Relaxed structures: I4/mcm Ta2B(001) on Pm-3m YAg(100)

2 cells of Ta2B(001) on 5 of YAg(100), with [110] along [012]; the film is strained by −1.1% and −1.1% in the plane and +0.9% along its normal. The learned potential PET-MAD placed the film on the substrate, for up to three pairs of terminations. DFT then relaxed up to 6 Å on each side of the interface, with the rest of the substrate held and the rest of the film rigid, and the same atoms of each slab alone.

The interface (20 Ag, 20 B, 40 Ta and 20 Y atoms), relaxed in r2SCAN+rVV10:
100
Lattice="3.61 7.22 0 -7.22 3.61 0 0 0 38.4" pbc="T T F"
Ag -1.803 1.807 6.644
Ag -5.413 5.417 6.644
Ag -1.803 5.417 6.644
Ag 1.807 5.417 6.644
Ag -1.803 9.027 6.644
Y -3.61 3.607 8.354
Y 0 3.607 8.354
Y -3.61 7.218 8.354
Y 0 7.218 8.354
Y -3.61 10.827 8.354
Ag -1.802 1.808 10.178
Ag -5.412 5.418 10.178
Ag -1.802 5.418 10.178
Ag 1.808 5.418 10.178
Ag -1.802 9.028 10.178
Y 0 0 11.961
Y -3.61 3.61 11.961
Y 0 3.61 11.961
Y -3.61 7.22 11.961
Y 0 7.22 11.961
Ag -1.805 1.805 13.767
Ag -5.415 5.415 13.767
Ag -1.805 5.415 13.767
Ag 1.805 5.415 13.767
Ag -1.805 9.025 13.767
Y -3.607 3.61 15.613
Y 0.002 3.608 15.612
Y -3.61 7.219 15.574
Y -0.001 7.224 15.613
Y 3.607 7.219 15.611
Ag -5.428 5.399 17.345
Ag -1.789 5.405 17.345
Ag 1.793 5.426 17.347
Ag -1.798 9.038 17.347
Ag -1.801 1.804 17.435
Y -3.611 7.215 19.128
Y -3.555 3.595 19.298
Y -0.012 3.558 19.3
Y 3.557 7.233 19.302
Y 0.015 7.276 19.3
B -1.8 1.809 20.596
B -5.41 3.616 21.311
B 0.004 5.421 21.311
B -3.605 7.227 21.515
Ta 0.246 1.53 22.026
Ta -3.847 2.093 22.028
Ta -1.519 3.858 22.027
Ta 1.528 6.985 22.028
Ta 1.519 3.949 22.069
Ta -3.938 5.131 22.069
Ta -1.509 6.895 22.071
Ta -3.273 9.323 22.072
B -5.41 3.617 23.173
B 0.004 5.421 23.172
B -3.606 7.226 23.319
B -1.8 1.811 23.473
Ta -0.259 0.303 24.491
Ta -3.341 3.32 24.491
Ta -0.292 3.352 24.491
Ta 2.089 5.115 24.511
Ta -5.104 5.701 24.511
Ta -2.08 5.728 24.511
Ta 0.302 7.491 24.491
Ta -2.106 8.752 24.512
B -1.8 1.812 25.575
B -3.605 7.226 25.725
B -5.41 3.616 25.799
B 0.005 5.421 25.799
Ta 0.305 1.509 26.949
Ta -3.905 2.114 26.948
Ta -1.498 3.917 26.948
Ta 1.51 3.919 26.948
Ta -3.908 5.121 26.948
Ta -1.5 6.924 26.949
Ta 1.507 6.926 26.948
Ta -3.303 9.332 26.948
B -1.799 1.81 28.162
B -5.409 3.616 28.156
B 0.006 5.421 28.156
B -3.604 7.225 28.162
Ta -0.281 0.332 29.404
Ta -3.317 3.291 29.403
Ta -0.321 3.329 29.403
Ta 2.098 5.096 29.403
Ta -5.084 5.71 29.403
Ta -2.086 5.747 29.404
Ta 0.331 7.515 29.403
Ta -2.126 8.744 29.403
B -1.797 1.811 30.642
B -3.602 7.226 30.642
B -5.407 3.615 30.651
B 0.008 5.42 30.651
Ta 0.303 1.507 31.8
Ta -3.897 2.115 31.8
Ta -1.497 3.914 31.8
Ta 1.518 3.92 31.8
Ta -3.91 5.127 31.799
Ta -1.502 6.922 31.8
Ta 1.505 6.931 31.799
Ta -3.302 9.329 31.8

The strained slab of I4/mcm Ta2B(001) alone (20 B and 40 Ta atoms), relaxed in r2SCAN+rVV10:
60
Lattice="3.61 7.22 0 -7.22 3.61 0 0 0 24" pbc="T T F"
B -1.802 1.811 6.793
B -5.412 3.616 6.794
B 0.003 5.421 6.793
B -3.607 7.226 6.793
Ta 0.295 1.493 7.477
Ta -3.899 2.13 7.477
Ta -1.483 3.908 7.477
Ta 1.516 3.935 7.477
Ta -3.925 5.129 7.477
Ta -1.51 6.908 7.477
Ta 1.49 6.934 7.477
Ta -3.288 9.323 7.477
B -1.802 1.811 8.666
B -5.412 3.616 8.666
B 0.003 5.421 8.666
B -3.607 7.226 8.666
Ta -0.299 0.304 9.921
Ta -3.305 3.318 9.921
Ta -0.295 3.314 9.921
Ta 2.11 5.123 9.921
Ta -5.114 5.723 9.921
Ta -2.104 5.719 9.921
Ta 0.301 7.528 9.921
Ta -2.1 8.729 9.921
B -1.802 1.811 11.158
B -5.412 3.616 11.161
B 0.003 5.421 11.161
B -3.607 7.226 11.158
Ta 0.303 1.508 12.358
Ta -3.907 2.113 12.358
Ta -1.499 3.916 12.357
Ta 1.508 3.918 12.358
Ta -3.909 5.121 12.358
Ta -1.502 6.923 12.358
Ta 1.506 6.926 12.358
Ta -3.304 9.331 12.357
B -1.801 1.81 13.571
B -5.411 3.615 13.566
B 0.004 5.42 13.566
B -3.606 7.225 13.571
Ta -0.282 0.331 14.814
Ta -3.318 3.29 14.812
Ta -0.322 3.329 14.813
Ta 2.097 5.095 14.812
Ta -5.085 5.71 14.812
Ta -2.087 5.746 14.814
Ta 0.33 7.515 14.812
Ta -2.127 8.744 14.813
B -1.798 1.81 16.051
B -5.409 3.614 16.06
B 0.006 5.419 16.06
B -3.603 7.225 16.051
Ta 0.302 1.507 17.21
Ta -3.899 2.115 17.209
Ta -1.498 3.913 17.209
Ta 1.516 3.92 17.209
Ta -3.911 5.126 17.209
Ta -1.503 6.922 17.21
Ta 1.504 6.931 17.209
Ta -3.303 9.328 17.209

The interface (20 Ag, 20 B, 40 Ta and 20 Y atoms), relaxed in r2SCAN+rVV10:
100
Lattice="3.61 7.22 0 -7.22 3.61 0 0 0 40.32" pbc="T T F"
Ag -1.803 1.807 7.281
Ag -5.413 5.417 7.281
Ag -1.803 5.417 7.281
Ag 1.807 5.417 7.281
Ag -1.803 9.027 7.281
Y -3.61 3.607 8.992
Y 0 3.607 8.992
Y -3.61 7.218 8.992
Y 0 7.218 8.992
Y -3.61 10.827 8.992
Ag -1.802 1.808 10.815
Ag -5.412 5.418 10.815
Ag -1.802 5.418 10.815
Ag 1.808 5.418 10.815
Ag -1.802 9.028 10.815
Y 0 0 12.599
Y -3.61 3.61 12.599
Y 0 3.61 12.599
Y -3.61 7.22 12.599
Y 0 7.22 12.599
Ag -1.805 1.805 14.404
Ag -5.415 5.415 14.404
Ag -1.805 5.415 14.404
Ag 1.805 5.415 14.404
Ag -1.805 9.025 14.404
Y 0.002 0.008 16.236
Y -3.612 3.602 16.235
Y -0.008 3.611 16.235
Y -3.61 7.22 16.215
Y 0.009 7.218 16.235
Ag -1.806 1.804 17.984
Ag -5.408 5.439 17.969
Ag -1.829 5.421 17.969
Ag 1.83 5.409 17.969
Ag -1.81 9 17.969
Y -3.638 3.645 19.897
Y 0.037 3.637 19.898
Y -3.609 7.22 19.924
Y -0.036 7.19 19.898
Y -3.581 10.793 19.898
B -5.412 3.605 21.93
B 0.003 5.41 21.93
Ta 0.271 1.523 22.663
Ta -3.876 2.077 22.663
Ta -1.525 3.873 22.663
Ta 1.597 3.972 22.656
Ta -3.974 5.199 22.657
Ta -1.591 6.848 22.656
Ta 1.53 6.946 22.663
Ta -3.24 9.231 22.655
B -5.412 3.605 23.749
B 0.003 5.41 23.75
B -1.802 1.8 23.943
B -3.607 7.215 24.109
Ta -0.268 0.297 25.112
Ta -3.337 3.303 25.112
Ta -0.299 3.335 25.112
Ta 2.057 5.111 25.123
Ta -5.113 5.66 25.123
Ta -2.052 5.709 25.123
Ta 0.305 7.486 25.112
Ta -2.101 8.771 25.123
B -1.802 1.8 26.23
B -3.607 7.215 26.179
B -5.412 3.605 26.444
B 0.003 5.41 26.444
Ta 0.303 1.497 27.559
Ta -3.907 2.103 27.559
Ta -1.5 3.905 27.559
Ta 1.508 3.907 27.559
Ta -3.91 5.11 27.558
Ta -1.502 6.912 27.559
Ta 1.506 6.915 27.558
Ta -3.304 9.32 27.559
B -5.413 3.605 28.698
B 0.002 5.41 28.698
B -1.803 1.801 28.828
B -3.608 7.216 28.828
Ta -0.274 0.308 30.02
Ta -3.333 3.293 30.019
Ta -0.309 3.332 30.018
Ta 2.082 5.098 30.019
Ta -5.099 5.686 30.018
Ta -2.079 5.723 30.02
Ta 0.316 7.491 30.018
Ta -2.114 8.747 30.018
B -1.804 1.801 31.172
B -3.608 7.216 31.172
B -5.413 3.609 31.318
B 0.002 5.414 31.318
Ta 0.271 1.496 32.455
Ta -3.874 2.108 32.454
Ta -1.497 3.877 32.453
Ta 1.541 3.913 32.454
Ta -3.914 5.146 32.459
Ta -1.534 6.911 32.455
Ta 1.501 6.951 32.459
Ta -3.302 9.292 32.453
B -5.413 3.606 33.093
B 0.002 5.411 33.093

The strained slab of I4/mcm Ta2B(001) alone (20 B and 40 Ta atoms), relaxed in r2SCAN+rVV10:
60
Lattice="3.61 7.22 0 -7.22 3.61 0 0 0 25.6" pbc="T T F"
B -5.413 3.604 7.238
B 0.002 5.41 7.238
Ta 0.258 1.489 7.928
Ta -3.864 2.11 7.928
Ta -1.493 3.861 7.928
Ta 1.551 3.915 7.928
Ta -3.919 5.153 7.928
Ta -1.547 6.904 7.928
Ta 1.496 6.958 7.928
Ta -3.298 9.276 7.928
B -5.413 3.605 9.032
B 0.002 5.41 9.032
B -1.803 1.8 9.276
B -3.608 7.215 9.276
Ta -0.26 0.283 10.372
Ta -3.347 3.316 10.372
Ta -0.287 3.343 10.372
Ta 2.068 5.121 10.372
Ta -5.125 5.671 10.372
Ta -2.065 5.698 10.372
Ta 0.29 7.476 10.372
Ta -2.092 8.758 10.372
B -1.804 1.8 11.432
B -3.608 7.215 11.432
B -5.414 3.605 11.686
B 0.001 5.41 11.686
Ta 0.301 1.497 12.804
Ta -3.909 2.102 12.804
Ta -1.501 3.904 12.803
Ta 1.506 3.907 12.804
Ta -3.911 5.109 12.803
Ta -1.504 6.912 12.804
Ta 1.504 6.915 12.803
Ta -3.306 9.319 12.803
B -5.415 3.605 13.943
B 0 5.41 13.943
B -1.804 1.8 14.073
B -3.609 7.215 14.073
Ta -0.275 0.307 15.264
Ta -3.334 3.293 15.264
Ta -0.31 3.331 15.263
Ta 2.081 5.098 15.264
Ta -5.101 5.686 15.263
Ta -2.08 5.722 15.264
Ta 0.314 7.491 15.263
Ta -2.115 8.746 15.263
B -1.805 1.801 16.416
B -3.61 7.216 16.416
B -5.415 3.609 16.563
B 0.001 5.414 16.563
Ta 0.27 1.496 17.7
Ta -3.876 2.107 17.699
Ta -1.498 3.876 17.698
Ta 1.539 3.912 17.699
Ta -3.916 5.145 17.704
Ta -1.536 6.91 17.7
Ta 1.499 6.95 17.704
Ta -3.303 9.291 17.698
B -5.415 3.606 18.338
B 0 5.411 18.338

The interface (20 Ag, 20 B, 40 Ta and 20 Y atoms), relaxed in r2SCAN+rVV10:
100
Lattice="3.61 7.22 0 -7.22 3.61 0 0 0 38.4" pbc="T T F"
Y -7.216 3.613 6.812
Y -3.606 3.613 6.812
Y 0.004 3.613 6.812
Y -3.606 7.223 6.812
Y 0.004 7.223 6.812
Ag -1.803 1.808 8.464
Ag -5.413 5.418 8.464
Ag -1.803 5.418 8.464
Ag 1.807 5.418 8.464
Ag -1.803 9.028 8.464
Y 0 0 10.336
Y -3.61 3.61 10.336
Y 0 3.61 10.336
Y -3.61 7.22 10.336
Y 0 7.22 10.336
Ag -1.805 1.805 12.132
Ag -5.415 5.415 12.132
Ag -1.805 5.415 12.132
Ag 1.805 5.415 12.132
Ag -1.805 9.025 12.132
Y 0 0 13.937
Y -3.61 3.61 13.937
Y 0 3.61 13.937
Y -3.61 7.22 13.937
Y 0 7.22 13.937
Ag -1.903 1.913 15.796
Ag 1.682 5.316 15.802
Ag -5.311 5.51 15.794
Ag -1.708 8.907 15.8
Ag -1.8 5.412 15.886
Y 3.605 7.217 17.104
Y -3.524 3.512 17.77
Y 0.087 3.7 17.793
Y -3.705 7.123 17.77
Y -0.102 7.304 17.792
Ag -1.513 1.642 18.909
Ag -5.572 5.109 18.909
Ag 1.963 5.711 18.909
Ag -2.114 9.179 18.909
Ag -1.822 5.406 19.142
B 1.794 3.603 20.334
B -0.011 9.016 20.334
Ta 0.268 2.071 21.224
Ta -5.151 3.324 21.225
Ta -2.132 3.356 21.167
Ta 0.234 5.091 21.167
Ta -3.866 5.724 21.168
Ta -1.499 7.457 21.168
Ta 1.52 7.49 21.224
Ta -3.898 8.742 21.225
B 1.794 3.602 22.213
B -0.011 9.017 22.213
B -1.816 5.407 22.539
B 3.599 7.212 22.477
Ta -1.551 1.505 23.643
Ta -3.328 3.859 23.631
Ta -0.268 3.895 23.631
Ta -5.718 5.142 23.642
Ta 2.085 5.672 23.643
Ta -3.363 6.919 23.632
Ta -0.304 6.954 23.632
Ta -2.081 9.309 23.643
B -1.816 5.407 24.701
B 3.599 7.212 24.738
B 1.794 3.602 24.949
B -0.011 9.017 24.949
Ta 0.292 2.096 26.073
Ta -5.126 3.299 26.073
Ta -2.119 3.302 26.073
Ta 0.289 5.104 26.073
Ta -3.921 5.709 26.073
Ta -1.513 7.511 26.073
Ta 1.494 7.514 26.073
Ta -3.924 8.717 26.073
B 1.793 3.602 27.213
B -0.012 9.017 27.213
B -1.817 5.408 27.342
B 3.598 7.213 27.342
Ta -1.542 1.485 28.533
Ta -3.308 3.878 28.533
Ta -0.288 3.914 28.534
Ta -5.738 5.133 28.533
Ta 2.107 5.683 28.533
Ta -3.347 6.9 28.533
Ta -0.323 6.938 28.533
Ta -2.093 9.329 28.534
B -1.817 5.408 29.686
B 3.598 7.213 29.686
B 1.793 3.606 29.832
B -0.012 9.021 29.832
Ta 0.294 2.068 30.968
Ta -5.158 3.298 30.97
Ta -2.123 3.337 30.974
Ta 0.257 5.103 30.97
Ta -3.888 5.715 30.969
Ta -1.511 7.483 30.968
Ta 1.527 7.519 30.969
Ta -3.928 8.752 30.974
B 1.793 3.603 31.608
B -0.012 9.018 31.608
